Relaxed point defects in CoIr3 (I4/mmm)

Each is one defect in a periodic cell, named by the atoms that it adds and removes. Nearby atoms may have rearranged, and its site needn't be the most stable one. Unless it was free, the lattice is the bulk crystal's, which may come from another functional.

Sn in place of one Co atom (Co15Ir48Sn, net moment 38.4 μB), relaxed in r2SCAN:
64
Lattice="0 7.6085 7.4943 7.6085 0 7.4943 15.2169 15.2169 14.9886" pbc="T T T"
Co 1.906 1.905 3.752
Ir 3.803 1.906 5.618
Ir 1.908 3.801 5.618
Ir 5.669 1.945 7.496
Co 3.808 3.807 7.496
Ir 1.947 5.668 7.496
Ir 5.711 5.709 7.496
Sn 0.004 7.61 7.496
Ir 5.709 3.812 9.372
Ir 9.516 3.812 9.373
Ir 3.813 5.707 9.372
Ir 7.612 5.71 9.364
Ir 5.712 7.611 9.364
Ir 3.813 9.515 9.373
Ir 7.612 3.807 11.243
Co 5.71 5.708 11.239
Co 9.515 5.708 11.239
Ir 3.808 7.611 11.243
Ir 7.613 7.611 11.23
Co 5.71 9.513 11.239
Co 9.515 9.513 11.24
Ir 7.612 5.672 13.063
Ir 11.422 5.707 13.113
Ir 5.673 7.611 13.063
Ir 9.551 7.611 13.063
Ir 13.32 7.611 13.122
Ir 7.612 9.55 13.063
Ir 11.422 9.514 13.113
Ir 5.709 11.42 13.113
Ir 9.516 11.42 13.113
Ir 7.612 13.319 13.122
Co 11.42 7.611 14.99
Ir 13.319 9.512 14.99
Ir 9.555 9.553 14.99
Co 7.613 11.418 14.99
Co 11.416 11.414 14.99
Ir 9.514 13.317 14.99
Ir 13.278 13.276 14.99
Co 7.613 15.219 14.99
Co 11.413 15.219 14.99
Ir 15.221 9.511 16.858
Ir 13.317 11.409 16.867
Ir 17.125 11.41 16.867
Ir 11.411 13.315 16.867
Ir 15.221 13.28 16.917
Ir 9.513 15.219 16.858
Ir 13.282 15.219 16.917
Ir 17.16 15.219 16.917
Ir 11.411 17.123 16.867
Ir 15.221 17.158 16.917
Ir 11.417 11.415 18.737
Ir 15.221 11.415 18.737
Co 13.318 13.317 18.741
Co 17.123 13.316 18.741
Ir 11.417 15.219 18.737
Ir 15.221 15.219 18.75
Co 13.318 17.121 18.741
Ir 19.02 13.315 20.607
Ir 17.121 15.219 20.616
Ir 15.221 17.119 20.616
Ir 13.317 19.018 20.607
Ir 17.123 17.121 22.484
Co 15.221 19.02 22.484
Ir 19.025 19.024 26.232

Sn in place of one Ir atom (Co16Ir47Sn, net moment 40.4 μB), relaxed in r2SCAN:
64
Lattice="0 7.6085 7.4943 7.6085 0 7.4943 15.2169 15.2169 14.9886" pbc="T T T"
Sn 0 1.902 1.874
Co 1.963 1.902 3.796
Ir 3.805 1.902 5.615
Ir 1.904 3.805 5.617
Ir 5.706 3.806 5.625
Ir 3.804 5.706 5.621
Ir 1.908 5.697 7.489
Ir 5.7 5.716 7.489
Co 3.805 7.61 7.496
Ir 5.669 3.842 9.368
Ir 3.804 5.706 9.368
Ir 7.608 5.703 9.365
Ir 1.94 7.571 9.368
Ir 5.713 7.615 9.368
Ir 9.504 7.615 9.368
Ir 3.801 9.511 9.371
Ir 7.608 9.511 9.368
Co 5.708 5.707 11.24
Co 9.509 5.707 11.24
Ir 7.608 7.611 11.247
Ir 11.403 7.602 11.246
Co 5.71 9.511 11.241
Co 9.507 9.511 11.241
Ir 7.608 11.41 11.247
Ir 7.608 3.846 11.257
Ir 9.511 7.607 13.119
Ir 7.608 9.511 13.122
Ir 11.412 9.511 13.109
Ir 9.511 11.415 13.119
Ir 7.608 13.316 13.121
Ir 11.413 13.315 13.115
Co 7.608 11.473 14.939
Co 15.217 7.612 14.989
Ir 9.552 9.511 14.973
Ir 13.317 9.511 14.983
Co 11.414 11.411 14.99
Co 15.217 11.409 14.989
Ir 9.517 13.324 14.984
Ir 13.308 13.305 14.984
Co 11.412 15.218 14.99
Ir 13.321 11.406 16.862
Ir 17.113 11.406 16.862
Ir 9.548 11.45 16.862
Ir 11.413 13.315 16.862
Ir 15.217 13.318 16.859
Ir 13.277 15.179 16.862
Ir 11.416 17.119 16.865
Ir 11.422 11.419 18.741
Ir 19.012 11.419 18.741
Co 13.316 13.314 18.734
Co 17.118 13.314 18.734
Ir 15.217 15.175 18.751
Co 13.254 17.119 18.785
Ir 13.313 15.216 20.605
Ir 17.121 15.216 20.605
Ir 20.923 15.215 20.613
Ir 15.217 17.119 20.602
Ir 13.313 19.022 20.605
Ir 15.217 20.922 20.615
Co 15.217 22.765 22.434
Ir 17.117 17.119 22.477
Ir 20.882 17.119 22.467
Co 19.02 19.02 22.485
Ir 19.031 22.819 26.235
